Relaxed crystal structures

CaSe (P63/mmc), relaxed in r2SCAN:
{"group": "P6_3/mmc", "cell": {"a": 4.087, "c": 7.334}, "sites": [["Se", "2a", 0, 0, 0], ["Ca", "2c", "1/3", "2/3", 0.25]]}

Ca2Cl3 (P63mc), relaxed in r2SCAN+rVV10:
{"group": "P6_3mc", "cell": {"a": 9.103, "c": 6.764}, "sites": [["Ca", "2b", "1/3", "2/3", 0.45], ["Ca", "6c", 0.1945, 0.8055, 0.0073], ["Cl", "6c", 0.1364, 0.8636, 0.3991], ["Cl", "6c", 0.4646, 0.5354, 0.7244]]}

Ca8Se7 (Fm-3m), relaxed in r2SCAN:
{"group": "Fm-3m", "cell": {"a": 11.823}, "sites": [["Ca", "8c", 0.25, 0.25, 0.25], ["Ca", "24e", 0.2484, 0, 0], ["Se", "4b", 0.5, 0.5, 0.5], ["Se", "24d", 0, 0.25, 0.25]]}

Ca7Se6Cl2 (Fm-3m), relaxed in r2SCAN+rVV10:
{"group": "Fm-3m", "cell": {"a": 11.655}, "sites": [["Ca", "4b", 0.5, 0.5, 0.5], ["Ca", "24d", 0, 0.25, 0.25], ["Se", "24e", 0.2497, 0, 0], ["Cl", "8c", 0.25, 0.25, 0.25]]}

Ca7Se6Cl2 (P4/mmm), relaxed in r2SCAN+rVV10:
{"group": "P4/mmm", "cell": {"a": 5.835, "c": 11.678}, "sites": [["Ca", "1c", 0.5, 0.5, 0], ["Ca", "4i", 0, 0.5, 0.2469], ["Ca", "1b", 0, 0, 0.5], ["Ca", "1d", 0.5, 0.5, 0.5], ["Se", "2g", 0, 0, 0.2483], ["Se", "2h", 0.5, 0.5, 0.2427], ["Se", "2e", 0, 0.5, 0.5], ["Cl", "2f", 0, 0.5, 0]]}
